Relaxed structures: P41212 SiO2(101) on R-3m RbPrSe2(0001)

3 cells of SiO2(101) on 8 of RbPrSe2(0001), with [10-1] along [1-210]; the film is strained by +3.5% and +2.1% in the plane and +0.5% along its normal. The learned potential PET-MAD placed the film on the substrate, for up to three pairs of terminations. DFT then relaxed up to 6 Å on each side of the interface, with the rest of the substrate held and the rest of the film rigid, and the same atoms of each slab alone.

The interface (120 O, 24 Pr, 24 Rb, 48 Se and 60 Si atoms), relaxed in r2SCAN+rVV10:
276
Lattice="-8.7556 0 0 0 -15.1652 0 0 0 60.48" pbc="T T F"
Rb -6.596 -11.393 7.552
Rb -0.029 -7.602 7.552
Rb -2.218 -3.811 7.552
Rb -4.407 -0.019 7.552
Se -4.384 -12.639 9.577
Se -0.003 -12.639 9.612
Se -6.572 -8.848 9.577
Se -2.192 -8.848 9.612
Se -4.381 -5.056 9.612
Se -0.006 -5.057 9.577
Se -6.569 -1.265 9.612
Se -2.195 -1.266 9.577
Pr -6.588 -13.912 11.241
Pr -2.173 -13.892 11.21
Pr -4.362 -10.101 11.21
Pr -0.021 -10.121 11.241
Pr -6.551 -6.309 11.21
Pr -2.21 -6.33 11.241
Pr -8.739 -2.518 11.21
Pr -4.399 -2.538 11.241
Se -6.567 -11.374 12.868
Se -2.189 -11.374 12.868
Se -4.378 -7.583 12.868
Se 0 -7.583 12.868
Se -6.567 -3.791 12.868
Se -2.189 -3.791 12.868
Se -4.378 0 12.868
Se 0 0 12.868
Rb -4.378 -12.638 15.207
Rb 0 -12.638 15.207
Rb -6.567 -8.846 15.207
Rb -2.189 -8.846 15.207
Rb -4.378 -5.055 15.207
Rb 0 -5.055 15.207
Rb -6.567 -1.264 15.207
Rb -2.189 -1.264 15.207
Se -6.567 -13.901 17.545
Se -2.189 -13.901 17.545
Se -4.378 -10.11 17.545
Se 0 -10.11 17.545
Se -6.567 -6.319 17.545
Se -2.189 -6.319 17.545
Se -4.378 -2.527 17.545
Se 0 -2.527 17.545
Pr -6.567 -11.374 19.168
Pr -2.189 -11.374 19.168
Pr -4.378 -7.583 19.168
Pr 0 -7.583 19.168
Pr -6.567 -3.791 19.168
Pr -2.189 -3.791 19.168
Pr -4.378 0 19.168
Pr 0 0 19.168
Se -4.378 -12.638 20.791
Se 0 -12.638 20.791
Se -6.567 -8.846 20.791
Se -2.189 -8.846 20.791
Se -4.378 -5.055 20.791
Se 0 -5.055 20.791
Se -6.567 -1.264 20.791
Se -2.189 -1.264 20.791
Rb -6.567 -13.901 23.129
Rb -2.189 -13.901 23.129
Rb -4.378 -10.11 23.129
Rb 0 -10.11 23.129
Rb -6.567 -6.319 23.129
Rb -2.189 -6.319 23.129
Rb -4.378 -2.527 23.129
Rb 0 -2.527 23.129
Se -4.345 -15.157 25.432
Se -0.023 -15.148 25.441
Se -6.58 -3.816 25.413
Se -2.196 -3.776 25.445
Se -6.572 -11.386 25.454
Se -2.172 -11.361 25.466
Se -4.357 -7.596 25.451
Se -0.012 -7.584 25.461
Pr -6.564 -1.27 27.013
Pr -4.355 -12.642 27.121
Pr -6.556 -8.861 27.093
Pr -4.378 -5.048 27.08
Pr -0.03 -5.027 27.112
Pr -0.009 -12.643 27.157
Pr -2.182 -8.847 27.158
Pr -2.182 -1.251 27.168
Se -6.553 -13.943 28.622
Se -6.601 -6.318 28.604
Se -4.402 -2.542 28.623
Se -2.194 -13.892 28.691
Se -8.722 -10.102 28.727
Se -4.374 -10.105 28.665
Se -2.213 -6.304 28.709
Se -8.709 -2.504 28.652
Rb -6.344 -11.449 31.043
Rb -8.671 -7.537 31.049
Rb -6.399 -1.382 31.117
Rb -4.782 -6.221 31.351
O -6.281 -8.857 32.337
O -6.08 -14.044 32.429
O -6.031 -3.945 32.454
Si -6.616 -13.772 33.844
Si -6.663 -8.599 33.817
Si -6.617 -3.708 33.864
O -8.289 -13.924 33.974
O -8.326 -8.704 33.997
O -8.272 -3.868 33.971
Si -2.6 -6.566 34.13
O -6.369 -12.234 34.405
O -6.273 -7.117 34.388
O -6.413 -2.115 34.379
O -1.964 -3.078 34.647
O -2 -13.108 34.698
O -1.315 -10.556 34.691
O -1.43 -0.46 34.71
Si -2.451 -11.604 34.769
O -2.097 -8.081 34.769
Si -2.475 -1.624 34.762
O -1.355 -5.637 34.856
Si -0.736 -14.153 34.953
O -3.951 -11.3 34.984
O -6.043 -9.663 34.952
Si -0.797 -8.955 34.974
Si -0.713 -4.2 34.959
O -3.963 -1.264 34.99
O -6.015 -14.736 35.055
O -5.987 -4.595 35.099
O -3.866 -6.233 35.2
Si -5.613 -11.149 35.286
Si -5.461 -6.105 35.348
Si -5.619 -1.101 35.293
O -0.309 -14.042 36.49
O -0.268 -9.024 36.499
O -0.274 -3.85 36.479
O -5.765 -11.479 36.858
O -5.851 -6.452 36.893
O -5.778 -1.396 36.866
Si -0.731 -13.819 38.033
Si -0.729 -8.759 38.012
Si -0.726 -3.715 38.008
O -2.327 -14.1 38.093
O -2.316 -9.081 38.113
O -2.324 -3.965 38.108
O -0.4 -12.293 38.438
Si -5.385 -11.768 38.398
O -0.4 -7.238 38.438
Si -5.385 -6.713 38.398
O -0.4 -2.183 38.438
Si -5.385 -1.657 38.398
O -4.83 -13.28 38.533
O -4.83 -8.225 38.533
O -4.83 -3.17 38.533
O -4.215 -10.75 38.856
O -4.215 -5.695 38.856
O -4.215 -0.64 38.856
O -8.63 -14.819 38.955
Si -3.657 -14.293 38.996
O -8.63 -9.764 38.955
Si -3.657 -9.238 38.996
O -8.63 -4.709 38.955
Si -3.657 -4.183 38.996
O -6.716 -11.583 39.305
O -6.716 -6.528 39.305
O -6.716 -1.473 39.305
Si -8.31 -11.29 39.383
Si -8.31 -6.235 39.383
Si -8.31 -1.18 39.383
O -3.24 -14.016 40.527
O -3.24 -8.961 40.527
O -3.24 -3.906 40.527
O -0.054 -11.49 40.901
O -0.054 -6.435 40.901
O -0.054 -1.379 40.901
Si -3.731 -13.818 42.048
Si -3.731 -8.763 42.048
Si -3.731 -3.708 42.048
O -5.325 -14.105 42.13
O -5.325 -9.05 42.13
O -5.325 -3.995 42.13
Si -8.389 -11.768 42.432
Si -8.389 -6.713 42.432
Si -8.389 -1.657 42.432
O -3.404 -12.293 42.473
O -3.404 -7.238 42.473
O -3.404 -2.183 42.473
O -7.833 -13.28 42.568
O -7.833 -8.225 42.568
O -7.833 -3.17 42.568
O -7.218 -10.75 42.891
O -7.218 -5.695 42.891
O -7.218 -0.64 42.891
O -2.878 -14.819 42.989
Si -6.66 -14.293 43.03
O -2.878 -9.764 42.989
Si -6.66 -9.238 43.03
O -2.878 -4.709 42.989
Si -6.66 -4.183 43.03
O -0.964 -11.583 43.339
O -0.964 -6.528 43.339
O -0.964 -1.473 43.339
Si -2.558 -11.29 43.417
Si -2.558 -6.235 43.417
Si -2.558 -1.18 43.417
O -6.243 -14.016 44.561
O -6.243 -8.961 44.561
O -6.243 -3.906 44.561
O -3.057 -11.49 44.936
O -3.057 -6.435 44.936
O -3.057 -1.379 44.936
Si -6.735 -13.818 46.082
Si -6.735 -8.763 46.082
Si -6.735 -3.708 46.082
O -8.329 -14.105 46.164
O -8.329 -9.05 46.164
O -8.329 -3.995 46.164
O -6.407 -12.293 46.507
Si -2.637 -11.768 46.466
O -6.407 -7.238 46.507
Si -2.637 -6.713 46.466
O -6.407 -2.183 46.507
Si -2.637 -1.657 46.466
O -2.081 -13.28 46.602
O -2.081 -8.225 46.602
O -2.081 -3.17 46.602
O -1.466 -10.75 46.925
O -1.466 -5.695 46.925
O -1.466 -0.64 46.925
O -5.881 -14.819 47.024
O -5.881 -9.764 47.024
O -5.881 -4.709 47.024
Si -0.908 -14.293 47.064
Si -0.908 -9.238 47.064
Si -0.908 -4.183 47.064
O -3.961 -11.581 47.387
Si -5.555 -11.291 47.436
O -3.961 -6.525 47.387
Si -5.555 -6.236 47.436
O -3.961 -1.47 47.387
Si -5.555 -1.181 47.436
O -0.528 -14.029 48.595
O -0.528 -8.974 48.595
O -0.528 -3.919 48.595
O -5.973 -11.478 48.992
O -5.973 -6.423 48.992
O -5.973 -1.368 48.992
Si -0.63 -13.627 50.145
Si -0.63 -8.572 50.145
Si -0.63 -3.517 50.145
O -0.151 -12.119 50.303
O -0.151 -7.064 50.303
O -0.151 -2.009 50.303
O -2.302 -13.707 50.475
Si -5.57 -11.542 50.538
O -2.302 -8.652 50.475
Si -5.57 -6.487 50.538
O -2.302 -3.597 50.475
Si -5.57 -1.432 50.538
Si -3.775 -14.103 50.716
Si -3.775 -9.047 50.716
Si -3.775 -3.992 50.716
O -4.905 -13.031 50.828
O -4.249 -10.541 50.765
O -4.905 -7.976 50.828
O -4.249 -5.486 50.765
O -4.905 -2.921 50.828
O -4.249 -0.431 50.765
O -8.64 -14.679 51.053
O -8.64 -9.623 51.053
O -8.64 -4.568 51.053
O -6.738 -11.273 51.545
O -6.738 -6.218 51.545
O -6.738 -1.163 51.545
Si -8.431 -11.17 51.602
Si -8.431 -6.115 51.602
Si -8.431 -1.06 51.602
O -0.372 -11.545 52.917
O -0.372 -6.49 52.917
O -0.372 -1.435 52.917

The strained slab of P41212 SiO2(101) alone (120 O and 60 Si atoms), relaxed in r2SCAN+rVV10:
180
Lattice="-8.7556 0 0 0 -15.1652 0 0 0 33.6" pbc="T T F"
O -5.797 -14.064 6.847
O -5.793 -8.997 6.841
O -5.795 -3.935 6.837
O -8.35 -13.749 7.998
Si -6.648 -13.618 8.031
O -8.346 -8.696 7.997
Si -6.645 -8.563 8.029
O -8.349 -3.643 7.995
Si -6.648 -3.503 8.025
O -6.56 -12.041 8.546
O -6.565 -6.987 8.548
O -1.555 -10.335 8.646
O -1.558 -5.278 8.645
O -6.572 -1.929 8.553
O -1.558 -0.224 8.643
O -2.061 -12.896 8.793
Si -2.637 -11.444 8.773
O -2.058 -7.841 8.789
Si -2.638 -6.39 8.768
O -2.059 -2.785 8.791
Si -2.639 -1.335 8.767
Si -0.794 -13.968 8.974
Si -0.791 -8.912 8.973
O -4.113 -6.058 9.049
Si -0.793 -3.857 8.973
O -4.114 -1 9.047
O -4.11 -11.104 9.058
O -6.28 -14.538 9.407
Si -5.77 -10.995 9.422
O -6.283 -9.484 9.405
Si -5.77 -5.94 9.421
O -6.278 -4.429 9.397
Si -5.771 -0.884 9.422
O -0.406 -13.983 10.535
O -0.403 -8.925 10.534
O -0.404 -3.872 10.534
O -5.817 -11.475 10.963
O -5.814 -6.416 10.963
O -5.812 -1.365 10.962
Si -0.778 -13.796 12.095
Si -0.778 -8.741 12.095
Si -0.778 -3.686 12.095
O -2.371 -14.088 12.184
O -2.37 -9.033 12.183
O -2.37 -3.978 12.184
O -0.448 -12.27 12.521
Si -5.434 -11.745 12.48
O -0.448 -7.215 12.521
Si -5.434 -6.689 12.48
O -0.448 -2.16 12.521
Si -5.434 -1.635 12.48
O -4.878 -13.257 12.616
O -4.878 -8.202 12.616
O -4.878 -3.147 12.616
O -4.263 -10.727 12.939
O -4.263 -5.672 12.939
O -4.263 -0.617 12.939
O -8.678 -14.796 13.038
O -8.678 -9.741 13.038
O -8.678 -4.686 13.038
Si -3.705 -14.271 13.079
Si -3.705 -9.215 13.079
Si -3.705 -4.16 13.079
O -6.764 -11.56 13.387
O -6.764 -6.505 13.387
O -6.764 -1.45 13.387
Si -8.358 -11.267 13.465
Si -8.358 -6.212 13.465
Si -8.358 -1.157 13.465
O -3.288 -13.993 14.61
O -3.288 -8.938 14.61
O -3.288 -3.883 14.61
O -0.102 -11.467 14.984
O -0.102 -6.412 14.984
O -0.102 -1.357 14.984
Si -3.779 -13.795 16.131
Si -3.779 -8.74 16.131
Si -3.779 -3.685 16.131
O -5.374 -14.082 16.212
O -5.374 -9.027 16.212
O -5.374 -3.972 16.212
Si -8.437 -11.745 16.514
Si -8.437 -6.689 16.514
Si -8.437 -1.635 16.514
O -3.452 -12.27 16.555
O -3.452 -7.215 16.555
O -3.452 -2.16 16.555
O -7.881 -13.257 16.65
O -7.881 -8.202 16.65
O -7.881 -3.147 16.65
O -7.266 -10.727 16.973
O -7.266 -5.672 16.973
O -7.266 -0.617 16.973
O -2.926 -14.796 17.072
Si -6.708 -14.271 17.113
O -2.926 -9.741 17.072
Si -6.708 -9.215 17.113
O -2.926 -4.686 17.072
Si -6.708 -4.16 17.113
O -1.012 -11.56 17.422
O -1.012 -6.505 17.422
O -1.012 -1.45 17.422
Si -2.606 -11.267 17.499
Si -2.606 -6.212 17.499
Si -2.606 -1.157 17.499
O -6.292 -13.993 18.644
O -6.292 -8.938 18.644
O -6.292 -3.883 18.644
O -3.106 -11.467 19.018
O -3.106 -6.412 19.018
O -3.106 -1.357 19.018
O -8.377 -14.082 20.246
Si -6.783 -13.795 20.165
O -8.377 -9.027 20.246
Si -6.783 -8.74 20.165
O -8.377 -3.972 20.246
Si -6.783 -3.685 20.165
Si -2.685 -11.745 20.549
Si -2.685 -6.689 20.549
Si -2.685 -1.635 20.549
O -6.455 -12.27 20.59
O -6.455 -7.215 20.59
O -6.455 -2.16 20.59
O -2.129 -13.257 20.684
O -2.129 -8.202 20.684
O -2.129 -3.147 20.684
O -1.514 -10.727 21.007
O -1.514 -5.672 21.007
O -1.514 -0.617 21.007
O -5.929 -14.796 21.106
Si -0.956 -14.271 21.147
O -5.929 -9.741 21.106
Si -0.956 -9.215 21.147
O -5.929 -4.686 21.106
Si -0.956 -4.16 21.147
O -4.009 -11.557 21.469
Si -5.603 -11.268 21.519
O -4.009 -6.502 21.469
Si -5.603 -6.213 21.519
O -4.009 -1.447 21.469
Si -5.603 -1.158 21.519
O -0.576 -14.006 22.678
O -0.576 -8.951 22.678
O -0.576 -3.896 22.678
O -6.021 -11.455 23.075
O -6.021 -6.4 23.075
O -6.021 -1.345 23.075
Si -0.678 -13.604 24.228
Si -0.678 -8.549 24.228
Si -0.678 -3.494 24.228
O -0.199 -12.096 24.386
O -0.199 -7.041 24.386
O -0.199 -1.986 24.386
O -2.35 -13.684 24.557
Si -5.618 -11.519 24.62
O -2.35 -8.629 24.557
Si -5.618 -6.464 24.62
O -2.35 -3.574 24.557
Si -5.618 -1.409 24.62
Si -3.823 -14.08 24.799
O -4.297 -10.518 24.847
Si -3.823 -9.024 24.799
O -4.297 -5.463 24.847
Si -3.823 -3.97 24.799
O -4.297 -0.408 24.847
O -4.953 -13.008 24.91
O -4.953 -7.952 24.91
O -4.953 -2.897 24.91
O -8.688 -14.655 25.136
O -8.688 -9.6 25.136
O -8.688 -4.545 25.136
O -6.786 -11.25 25.628
O -6.786 -6.195 25.628
O -6.786 -1.14 25.628
Si -8.479 -11.147 25.685
Si -8.479 -6.092 25.685
Si -8.479 -1.037 25.685
O -0.42 -11.522 27
O -0.42 -6.467 27
O -0.42 -1.412 27
